Relaxed surfaces of CsRbTc3Sb3WMo2Se3 (P21/m)

Miller indices refer to the conventional cell with roughly a = 9.8 Å, b = 4.5 Å, c = 16.8 Å, beta = 90.3°. A slab's termination, or an adsorbate's site, needn't be the most stable one. Unless it was free, the lattice is the bulk crystal's, which may come from another functional.

A (012) slab (6 Cs, 12 Mo, 6 Rb, 18 Sb, 18 Se, 18 Tc and 6 W atoms), relaxed in r2SCAN+rVV10:
84
Lattice="9.6841 0 0 0.0662 19.1785 0 0 0 28.5785" pbc="T T F"
Sb 2.008 18.794 8.155
Se 6.705 9.089 8.292
Tc 9.177 0.402 8.81
Mo 4.352 10.06 8.784
Sb 6.624 1.164 9.066
Se 1.949 10.959 9.135
Mo 6.297 11.337 9.484
Cs 4.985 16.958 9.49
Tc 1.374 1.814 9.556
Rb 0.05 8.06 9.884
W 4.062 12.183 9.941
Tc 8.739 2.525 9.962
Se 3.702 7.701 10.018
Sb 8.738 17.105 9.976
Cs 4.877 4.406 10.371
Rb 9.677 13.438 10.626
Se 6.063 13.66 10.615
Sb 0.999 4.229 10.667
Tc 1.082 18.721 10.728
W 5.821 9.078 10.77
Tc 8.144 0.323 11.179
Mo 3.335 9.991 11.233
Sb 3.092 1.013 11.613
Se 7.909 10.494 11.577
Tc 0.522 1.876 12
Mo 5.486 11.424 12.027
Sb 2.105 16.571 12.134
Se 6.765 6.966 12.175
Sb 7.674 2.65 12.523
Se 3.001 12.248 12.516
Mo 4.281 7.854 12.617
Tc 9.24 17.384 12.661
Sb 6.625 18.17 13.013
Se 1.84 8.733 13.11
Mo 6.392 9.273 13.408
Tc 1.555 18.907 13.472
Cs 4.996 14.879 13.821
Tc 8.677 0.476 13.888
Se 3.72 5.535 13.886
W 3.961 10.141 13.87
Sb 8.753 14.961 13.87
Rb 0.04 5.764 13.962
Rb 9.71 11.33 14.616
Sb 0.997 2.133 14.709
W 5.789 6.952 14.709
Se 6.03 11.558 14.693
Tc 1.073 16.617 14.691
Cs 4.755 2.215 14.758
Tc 8.262 17.365 15.107
Mo 3.359 7.82 15.17
Se 7.91 8.36 15.468
Sb 3.191 18.101 15.566
Tc 0.577 18.888 15.918
Mo 5.469 9.239 15.962
Se 6.75 4.845 16.062
Sb 2.076 14.443 16.056
Sb 7.645 0.522 16.445
Se 2.986 10.127 16.404
Mo 4.264 5.67 16.551
Tc 9.228 15.217 16.578
Se 1.841 6.599 17.002
Sb 6.658 16.08 16.966
Mo 6.415 7.102 17.346
Tc 1.606 16.771 17.4
W 3.929 8.016 17.808
Sb 8.751 12.864 17.911
Tc 8.735 17.551 17.85
Se 3.688 3.433 17.963
Rb 0.073 3.655 17.953
Cs 4.873 12.688 18.207
W 5.689 4.911 18.638
Se 6.048 9.392 18.56
Tc 1.011 14.568 18.616
Sb 1.078 19.167 18.603
Rb 9.7 9.033 18.694
Tc 8.377 15.279 19.022
Cs 4.765 0.135 19.089
Mo 3.453 5.757 19.094
Se 7.802 6.135 19.443
Sb 3.127 15.929 19.513
Mo 5.398 7.034 19.795
Tc 0.573 16.691 19.768
Se 3.046 8.004 20.286
Sb 7.809 17.478 20.423

A (111) slab (6 Cs, 12 Mo, 6 Rb, 18 Sb, 18 Se, 18 Tc and 6 W atoms), relaxed in r2SCAN+rVV10:
84
Lattice="10.6666 0 0 1.9347 17.4382 0 0 0 28.5014" pbc="T T F"
Sb 12.125 15.072 8.139
Se 5.922 6.415 8.19
Mo 5.596 8.895 8.743
Tc 9.891 0.209 8.784
Sb 9.53 2.856 9.064
Se 5.167 11.408 9.121
W 7.623 7.791 9.494
Tc 3.216 16.534 9.536
Cs 5.793 3.227 9.623
Rb 1.722 11.566 9.802
Mo 7.325 10.169 9.898
Sb 9.346 17.099 9.942
Tc 0.965 1.493 9.967
Se 3.176 8.362 9.963
Cs 6.866 14.29 10.236
Se 9.57 9.084 10.614
Sb 3.316 0.403 10.679
Rb 11.29 5.97 10.676
Mo 5.384 7.142 10.718
Tc 11.671 15.891 10.692
Tc 9.358 1.09 11.152
W 5.034 9.76 11.198
Se 7.595 5.977 11.598
Sb 3.236 14.658 11.577
Mo 7.292 8.562 12.01
Tc 2.899 17.332 11.99
Se 3.915 5.366 12.132
Sb 10.268 13.954 12.109
Sb 0.51 2.543 12.51
Se 6.901 11.128 12.455
Mo 3.563 7.95 12.562
Tc 9.842 16.63 12.614
Sb 7.463 1.876 12.982
Se 3.179 10.518 13.031
W 5.765 6.781 13.379
Tc 12.078 15.509 13.444
Se 1.214 7.414 13.834
Mo 5.439 9.344 13.834
Rb 10.254 10.513 13.795
Sb 7.427 16.046 13.784
Tc 9.73 0.632 13.867
Cs 3.905 2.289 13.944
Cs 4.947 13.272 14.558
Tc 9.789 14.929 14.634
Rb 9.265 5.048 14.706
Mo 3.413 6.217 14.668
Se 7.638 8.146 14.668
Sb 3.36 16.953 14.717
Tc 7.441 0.051 15.057
W 3.087 8.779 15.122
Se 5.674 5.043 15.47
Sb 12.055 13.685 15.519
Mo 5.289 7.611 15.939
Tc 11.611 16.369 15.888
Se 1.951 4.433 16.047
Sb 8.342 13.018 15.991
Sb 9.25 1.607 16.393
Se 4.937 10.195 16.369
Mo 1.56 6.998 16.491
Tc 7.888 15.667 16.512
Sb 5.616 0.903 16.925
Se 1.257 9.584 16.904
W 3.818 5.801 17.304
Tc 10.161 14.471 17.349
Mo 3.468 8.418 17.783
Rb 8.229 9.591 17.826
Sb 5.536 15.158 17.823
Tc 9.783 17.108 17.81
Se 9.949 6.476 17.887
Cs 1.986 1.27 18.265
Se 5.676 7.199 18.538
Tc 7.887 14.068 18.535
Mo 1.527 5.392 18.603
Sb 12.107 15.9 18.56
Rb 7.13 3.995 18.699
Cs 3.059 12.333 18.878
W 1.229 7.77 19.007
Tc 7.571 16.465 18.966
Se 3.685 4.153 19.38
Sb 9.988 12.705 19.438
Tc 9.628 15.352 19.717
Mo 3.257 6.666 19.758
Se 2.93 9.145 20.311
Sb 7.394 0.489 20.362

A (11-1) slab (6 Cs, 12 Mo, 6 Rb, 18 Sb, 18 Se, 18 Tc and 6 W atoms), relaxed in r2SCAN+rVV10:
84
Lattice="10.6666 0 0 -1.8145 17.4511 0 0 0 28.5713" pbc="T T F"
Sb 7.496 16.02 8.145
Se 3.356 7.257 8.226
Tc 0.556 0.281 8.8
W 5.176 8.958 8.824
Sb 2.453 2.127 9.037
Se 6.989 10.75 9.159
Mo 5.487 6.663 9.535
Tc -0.959 15.402 9.523
Cs 4.954 13.681 9.648
Rb 0.814 5.387 9.85
Tc 0.819 17.06 9.938
Sb 9.403 1.982 9.995
Mo 7.211 8.319 9.996
Se 3.257 10.557 10.022
Cs 5.843 2.693 10.414
Sb 1.303 14.506 10.614
Rb -0.36 11.079 10.656
Tc 7.931 16.82 10.719
Se 7.657 5.892 10.788
Mo 3.607 8.07 10.757
Tc 1.025 1.208 11.183
Mo 5.512 9.926 11.257
Se 3.969 5.604 11.598
Sb 8.26 14.263 11.609
Tc -0.445 16.106 11.98
W 5.842 7.393 12.078
Se 1.259 8.207 12.124
Sb 5.549 16.875 12.132
Sb 3.28 0.505 12.524
Se 7.687 9.218 12.568
W 3.16 9.998 12.614
Tc 9.301 1.28 12.657
Sb 0.509 3.224 13.006
Se 5.001 11.832 13.1
Mo 3.479 7.515 13.403
Tc 7.872 16.26 13.457
Se 1.28 11.543 13.84
Tc 0.876 0.636 13.88
Sb 7.46 2.898 13.883
Rb 9.323 6.415 13.881
Mo 5.354 9.336 13.895
Cs 3.069 14.694 13.943
Cs 3.908 3.708 14.629
Tc 7.916 0.315 14.691
Se 5.698 6.859 14.731
Mo 1.624 9.066 14.676
Rb 8.321 11.987 14.69
Sb -0.483 15.504 14.688
Tc 9.772 2.142 15.115
Mo 3.498 10.887 15.168
Se 1.977 6.57 15.471
Sb 6.469 15.178 15.565
Tc 8.343 17.122 15.914
Sb 5.512 0.446 16.048
W 3.817 8.404 15.957
Se -0.709 9.184 16.004
Sb 1.428 1.527 16.439
Se 5.718 10.195 16.447
W 1.135 11.009 16.494
Tc 7.422 2.296 16.592
Sb 9.384 4.139 16.963
Se 3.009 12.798 16.973
Mo 1.465 8.476 17.314
Tc 5.953 17.194 17.388
Mo 3.371 10.332 17.815
Se -0.68 12.51 17.783
Tc 9.713 1.582 17.852
Rb 7.338 7.323 17.915
Sb 5.675 3.896 17.957
Cs 1.135 15.709 18.157
Se 3.721 7.845 18.55
Tc 6.158 1.342 18.633
Mo -0.233 10.083 18.575
Sb 8.241 16.42 18.577
Rb 6.164 13.015 18.721
Cs 2.023 4.721 18.924
Tc 7.937 3 19.048
Mo 1.491 11.739 19.036
Se -0.011 7.652 19.412
Sb 4.524 16.275 19.534
W 1.802 9.444 19.747
Tc 8.236 0.67 19.771
Se 3.622 11.145 20.346
Sb 10.148 2.382 20.426

A (013) slab (6 Cs, 12 Mo, 6 Rb, 18 Sb, 18 Se, 18 Tc and 6 W atoms), relaxed in r2SCAN+rVV10 with the first 39 atoms held:
84
Lattice="9.6841 0 0 0.0662 21.6286 0 0 0 29.9222" pbc="T T F"
W 5.799 9.184 12.492
Sb 6.629 20.567 12.942
Sb 7.75 2.636 13.015
Mo 3.359 9.955 13.102
Rb 9.705 13.582 13.12
Cs 4.942 17.17 13.107
Sb 8.685 17.211 13.139
Se 6.029 13.718 13.228
Tc 1.551 21.128 13.386
Se 6.768 6.858 13.504
Se 7.909 10.442 13.487
Tc 8.713 0.23 13.964
Mo 4.29 7.627 14.111
Mo 5.46 11.228 14.109
Tc 1.037 18.625 14.257
Se 1.841 8.413 14.734
Se 2.982 11.997 14.717
Tc 8.266 19.356 14.835
Se 3.721 5.137 14.993
Sb 1.065 1.644 15.082
Cs 4.808 1.685 15.114
Rb 0.045 5.273 15.101
Mo 6.391 8.9 15.119
Sb 2 16.219 15.205
Sb 3.188 19.917 15.279
W 3.951 9.671 15.728
Tc 9.191 17.035 15.85
Tc 0.626 20.675 15.878
W 5.799 6.41 16
Sb 6.629 17.793 16.45
Sb 7.817 21.491 16.523
Mo 3.359 7.181 16.609
Rb 9.705 10.809 16.628
Cs 4.942 14.397 16.614
Sb 8.685 14.437 16.646
Se 6.029 10.945 16.735
Tc 1.551 18.354 16.893
Se 6.768 4.084 17.011
Se 7.909 7.668 16.995
Sb 1.89 0.296 8.147
Tc 9.153 0.993 8.97
Cs 4.934 20.067 9.316
Sb 6.625 1.754 9.374
Sb 8.689 19.992 9.711
Tc 1.387 2.228 9.921
Se 6.703 9.644 10.051
Tc 8.774 2.903 10.466
Mo 4.348 10.496 10.7
Tc 1.063 21.426 10.689
Se 1.936 11.287 11.213
Tc 8.144 0.54 11.306
Cs 4.897 4.649 11.28
Sb 1.06 4.429 11.444
Rb 0.044 8.313 11.441
Se 3.712 7.928 11.505
Mo 6.283 11.645 11.624
Sb 2.015 19.017 11.695
Sb 3.105 1.075 11.8
W 4.042 12.373 12.218
Tc 0.563 1.893 12.357
Tc 9.199 19.8 12.395
Mo 4.28 4.824 17.601
Mo 5.467 8.448 17.639
Tc 8.718 19.067 17.555
Tc 0.964 15.956 17.715
Se 1.849 5.644 18.196
Se 2.995 9.245 18.216
Tc 8.346 16.594 18.262
Se 3.714 2.37 18.586
Rb 0.1 2.584 18.607
Mo 6.415 6.109 18.633
Sb 1.097 20.473 18.568
Sb 3.106 17.129 18.803
Cs 4.854 20.537 18.971
W 3.927 6.918 19.24
Tc 0.563 17.835 19.242
W 5.698 3.718 19.533
Mo 3.462 4.463 20.118
Sb 7.81 18.486 20.068
Se 6.02 8.166 20.214
Rb 0.027 7.598 20.318
Se 7.805 4.782 20.541
Mo 5.399 5.617 21.03
Se 3.041 6.464 21.681

A (10-3) slab (6 Cs, 12 Mo, 6 Rb, 18 Sb, 18 Se, 18 Tc and 6 W atoms, net moment 0.5 μB), relaxed in r2SCAN+rVV10:
84
Lattice="4.4717 0 0 0 33.7004 0 0 0 32.3562" pbc="T T F"
Sb 3.354 9.347 7.953
Se 3.354 25.6 8.646
Sb 1.118 6.43 9.036
Tc 1.118 9.101 9.547
Se 1.118 22.824 9.771
Sb 1.118 11.791 9.881
Tc 3.354 7.667 10.099
W 1.118 25.415 10.12
Se 1.118 28.037 10.425
Tc 3.354 10.281 10.529
Mo 3.354 24.003 10.712
Mo 3.354 26.633 11.039
Cs 1.118 3.067 11.112
Cs 3.354 14.517 11.307
Tc 1.118 7.435 11.595
Rb 3.354 30.457 11.62
Rb 1.118 20.088 11.79
Tc 1.118 10.046 12.013
Sb 3.354 5.904 12.191
Mo 1.118 23.826 12.22
Mo 1.118 26.455 12.544
Tc 3.354 8.603 12.554
Se 3.354 22.415 12.848
Sb 3.354 0.534 13.004
Sb 3.354 11.268 13.09
W 3.354 25.047 13.131
Se 3.354 17.687 13.171
Se 3.354 27.647 13.5
Sb 1.118 8.38 14.158
Se 1.118 14.785 14.151
Sb 1.118 31.395 14.32
Tc 1.118 0.403 14.657
W 1.118 17.37 14.706
Se 1.118 24.839 14.664
Sb 1.118 3.119 14.909
Mo 3.354 15.922 15.174
Se 1.118 19.974 15.206
Tc 3.354 32.701 15.274
Tc 3.354 1.614 15.554
Mo 3.354 18.534 15.696
Cs 3.354 6.023 16.078
Rb 1.118 11.622 16.059
Rb 3.354 22.54 16.298
Cs 1.118 28.138 16.279
Mo 1.118 15.627 16.66
Tc 1.118 32.547 16.802
Tc 1.118 1.461 17.082
Se 3.354 14.188 17.151
Mo 1.118 18.24 17.182
Sb 3.354 31.043 17.448
Tc 3.354 0.058 17.699
Se 3.354 9.323 17.692
W 3.354 16.792 17.651
Sb 3.354 2.767 18.037
Se 3.354 19.377 18.206
Sb 3.354 25.782 18.199
Se 1.118 6.515 18.856
W 1.118 9.115 19.225
Se 1.118 16.474 19.186
Sb 1.118 22.893 19.267
Sb 1.118 33.628 19.352
Se 1.118 11.746 19.508
Mo 3.354 7.707 19.812
Tc 1.118 25.558 19.802
Mo 3.354 10.336 20.136
Sb 1.118 28.258 20.165
Tc 3.354 24.116 20.344
Rb 3.354 14.074 20.567
Rb 1.118 3.705 20.736
Tc 3.354 26.726 20.761
Cs 1.118 19.645 21.049
Cs 3.354 31.094 21.244
Mo 1.118 7.529 21.317
Mo 1.118 10.159 21.644
Tc 1.118 23.881 21.827
Se 3.354 6.124 21.931
W 3.354 8.747 22.236
Tc 1.118 26.495 22.257
Sb 3.354 22.37 22.475
Se 3.354 11.338 22.585
Tc 3.354 25.061 22.809
Sb 3.354 27.732 23.32
Se 1.118 8.562 23.71
Sb 1.118 24.814 24.404

A (110) slab (6 Cs, 12 Mo, 6 Rb, 18 Sb, 18 Se, 18 Tc and 6 W atoms), relaxed in r2SCAN+rVV10:
84
Lattice="10.6666 0 0 0.0601 16.9657 0 0 0 29.145" pbc="T T F"
Sb 9.331 16.523 8.158
Se 5.195 10.821 8.748
Se 5.973 5.746 9.017
Mo 5.637 8.285 8.967
Tc 0.518 1.078 9.184
Cs 6.732 13.996 9.188
Tc 0.884 15.609 9.345
Rb 1.702 11.057 9.539
Sb 2.41 2.828 9.833
Mo 7.354 9.805 9.803
W 7.66 7.396 9.967
Tc 2.6 0.168 10.124
Sb 3.146 14.489 10.206
Se 3.215 8.038 10.258
Sb 9.378 2.46 10.747
Se 9.595 8.92 10.773
Tc 9.779 16.709 10.848
W 5.056 9.698 11.148
Sb 10.112 14.012 11.11
Cs 5.81 3.039 11.279
Mo 5.414 7.042 11.295
Rb 0.719 5.85 11.422
Tc 1.004 1.427 11.713
Tc 1.404 15.725 11.898
Se 6.91 11.331 12.059
Mo 7.309 8.734 12.232
Sb 7.405 16.446 12.256
Se 7.625 6.127 12.433
Se 3.183 10.858 12.747
Sb 3.264 0.428 12.841
Mo 3.577 8.252 12.885
Se 3.934 5.642 13.083
Tc 9.294 1.16 13.175
Tc 9.735 15.533 13.379
Rb 10.229 11.049 13.547
Cs 4.933 13.901 13.534
Mo 5.44 9.911 13.809
Sb 0.501 2.976 13.955
W 5.775 7.315 13.969
Tc 0.871 0.249 14.204
Se 1.219 8.021 14.225
Sb 1.38 14.51 14.399
Sb 7.472 2.462 14.746
Se 7.633 8.951 14.92
Tc 7.981 16.724 14.941
W 3.078 9.657 15.176
Sb 8.352 13.996 15.19
Mo 3.412 7.061 15.336
Cs 3.92 3.071 15.611
Rb 9.29 5.923 15.598
Tc 9.783 1.439 15.766
Tc 10.225 15.812 15.97
Se 4.918 11.33 16.062
Mo 5.275 8.72 16.26
Sb 5.588 16.544 16.304
Se 5.669 6.115 16.398
Se 1.227 10.845 16.712
Sb 1.447 0.526 16.889
Mo 1.543 8.239 16.913
Se 1.942 5.641 17.086
Tc 7.448 1.248 17.247
Tc 7.849 15.545 17.432
Rb 8.133 11.123 17.723
Mo 3.438 9.931 17.85
Cs 3.042 13.934 17.866
Sb 9.407 2.96 18.035
W 3.796 7.274 17.997
Tc 9.739 0.263 18.297
Se 9.924 8.052 18.372
Sb 10.141 14.512 18.398
Sb 5.706 2.483 18.939
Se 5.637 8.934 18.887
Tc 6.252 16.804 19.021
W 1.192 9.576 19.178
Mo 1.498 7.168 19.342
Sb 6.442 14.145 19.312
Rb 7.15 5.916 19.606
Tc 7.968 1.363 19.799
Cs 2.121 2.977 19.957
Tc 8.334 15.894 19.961
Se 2.879 11.227 20.128
Mo 3.215 8.688 20.178
Se 3.657 6.152 20.397
Sb 10.188 0.449 20.987
